Relaxed surfaces of AgMg5 (P-6m2)

Miller indices refer to the conventional cell with roughly a = 3.1 Å, c = 15.0 Å. A slab's termination, or an adsorbate's site, needn't be the most stable one. Unless it was free, the lattice is the bulk crystal's, which may come from another functional.

A (0001) slab (AgMg5), relaxed in RPBE with the first 2 atoms held:
6
Lattice="3.2195 0 0 -1.6098 2.7882 0 0 0 26.7421" pbc="T T F"
Mg 0 1.859 12.408
Ag 0 0 14.671
Mg 0 1.859 7.125
Mg 0 0 9.777
Mg 0 1.859 16.957
Mg 0 0 19.647

A (0001) slab with Cl added as an adsorbate (Ag3ClMg15), relaxed in RPBE with the first 12 atoms held:
19
Lattice="0 5.5764 0 -4.8293 2.7882 0 0 0 26.7421" pbc="T T F"
Mg -3.22 1.859 5.875
Mg 0 1.859 5.875
Mg -1.61 4.647 5.875
Mg 0 0 8.527
Mg -1.61 2.788 8.527
Mg -3.22 5.576 8.527
Mg -3.22 1.859 11.158
Mg 0 1.859 11.158
Mg -1.61 4.647 11.158
Ag 0 0 13.421
Ag -1.61 2.788 13.421
Ag -3.22 5.576 13.421
Mg -3.22 1.859 15.689
Mg 0 1.859 15.683
Mg -1.61 4.647 15.683
Mg -0.015 0.009 18.318
Mg -1.595 2.797 18.318
Mg -3.22 5.559 18.318
Cl -3.22 1.859 20.136

A (0001) slab with Cl added as an adsorbate (Ag3ClMg15), relaxed in RPBE with the first 12 atoms held:
19
Lattice="0 5.5764 0 -4.8293 2.7882 0 0 0 26.7421" pbc="T T F"
Mg -3.22 1.859 5.875
Mg 0 1.859 5.875
Mg -1.61 4.647 5.875
Mg 0 0 8.527
Mg -1.61 2.788 8.527
Mg -3.22 5.576 8.527
Mg -3.22 1.859 11.158
Mg 0 1.859 11.158
Mg -1.61 4.647 11.158
Ag 0 0 13.421
Ag -1.61 2.788 13.421
Ag -3.22 5.576 13.421
Mg -3.207 1.851 15.685
Mg -0.013 1.851 15.685
Mg -1.61 4.662 15.685
Mg -4.817 2.781 18.325
Mg -1.61 2.803 18.325
Mg -3.232 5.569 18.325
Cl -1.61 0.929 20.147

A (0001) slab with Cl added as an adsorbate (Ag3ClMg15), relaxed in RPBE with the first 12 atoms held:
19
Lattice="0 5.5764 0 -4.8293 2.7882 0 0 0 26.7421" pbc="T T F"
Mg 0 0 5.845
Mg -1.61 2.788 5.845
Mg -3.22 5.576 5.845
Mg -3.22 1.859 8.535
Mg 0 1.859 8.535
Mg -1.61 4.647 8.535
Ag 0 0 10.821
Ag -1.61 2.788 10.821
Ag -3.22 5.576 10.821
Mg -3.22 1.859 13.084
Mg 0 1.859 13.084
Mg -1.61 4.647 13.084
Mg 0 0 15.737
Mg -1.61 2.788 15.743
Mg -3.22 5.576 15.743
Mg -3.196 1.845 18.363
Mg 0 1.885 18.363
Mg -1.633 4.634 18.363
Cl 0 0 20.17

A (0001) slab with Cl added as an adsorbate (Ag3ClMg15), relaxed in RPBE with the first 12 atoms held:
19
Lattice="0 5.5764 0 -4.8293 2.7882 0 0 0 26.7421" pbc="T T F"
Mg -3.22 1.859 5.875
Mg 0 1.859 5.875
Mg -1.61 4.647 5.875
Mg 0 0 8.527
Mg -1.61 2.788 8.527
Mg -3.22 5.576 8.527
Mg -3.22 1.859 11.158
Mg 0 1.859 11.158
Mg -1.61 4.647 11.158
Ag 0 0 13.421
Ag -1.61 2.788 13.421
Ag -3.22 5.576 13.421
Mg -3.218 1.858 15.692
Mg 0 1.86 15.692
Mg -1.611 4.646 15.692
Mg -1.61 2.788 18.322
Mg -3.22 5.576 18.322
Mg 0 0 18.351
Cl 0 0 20.648

A (0001) slab with OH added as an adsorbate (Ag3HMg15O), relaxed in RPBE with the first 12 atoms held:
20
Lattice="0 5.5764 0 -4.8293 2.7882 0 0 0 26.7421" pbc="T T F"
Mg -3.22 1.859 5.875
Mg 0 1.859 5.875
Mg -1.61 4.647 5.875
Mg 0 0 8.527
Mg -1.61 2.788 8.527
Mg -3.22 5.576 8.527
Mg -3.22 1.859 11.158
Mg 0 1.859 11.158
Mg -1.61 4.647 11.158
Ag 0 0 13.421
Ag -1.61 2.788 13.421
Ag -3.22 5.576 13.421
Mg -3.22 1.859 15.718
Mg 0 1.859 15.657
Mg -1.61 4.647 15.718
Mg 0 0.01 18.358
Mg -1.601 2.783 18.358
Mg -3.229 5.571 18.358
O 0 1.858 19.386
H 0 1.858 20.359

A (0001) slab with OH added as an adsorbate (Ag3HMg15O), relaxed in RPBE with the first 12 atoms held:
20
Lattice="0 5.5764 0 -4.8293 2.7882 0 0 0 26.7421" pbc="T T F"
Mg -3.22 1.859 5.875
Mg 0 1.859 5.875
Mg -1.61 4.647 5.875
Mg 0 0 8.527
Mg -1.61 2.788 8.527
Mg -3.22 5.576 8.527
Mg -3.22 1.859 11.158
Mg 0 1.859 11.158
Mg -1.61 4.647 11.158
Ag 0 0 13.421
Ag -1.61 2.788 13.421
Ag -3.22 5.576 13.421
Mg -3.214 1.856 15.695
Mg -0.005 1.856 15.695
Mg -1.61 4.653 15.695
Mg -0.013 0.007 18.362
Mg -1.61 2.773 18.362
Mg -3.207 5.584 18.362
O -1.61 0.929 19.405
H -1.61 0.929 20.377

A (0001) slab with OH added as an adsorbate (Ag3HMg15O), relaxed in RPBE with the first 12 atoms held:
20
Lattice="0 5.5764 0 -4.8293 2.7882 0 0 0 26.7421" pbc="T T F"
Mg 0 0 5.845
Mg -1.61 2.788 5.845
Mg -3.22 5.576 5.845
Mg -3.22 1.859 8.535
Mg 0 1.859 8.535
Mg -1.61 4.647 8.535
Ag 0 0 10.821
Ag -1.61 2.788 10.821
Ag -3.22 5.576 10.821
Mg -3.22 1.859 13.084
Mg 0 1.859 13.084
Mg -1.61 4.647 13.084
Mg 0 0 15.69
Mg -1.61 2.788 15.779
Mg -3.22 5.576 15.777
Mg -3.22 1.859 18.397
Mg 0 1.858 18.397
Mg -1.61 4.647 18.397
O 0 0 19.402
H 0 5.576 20.375
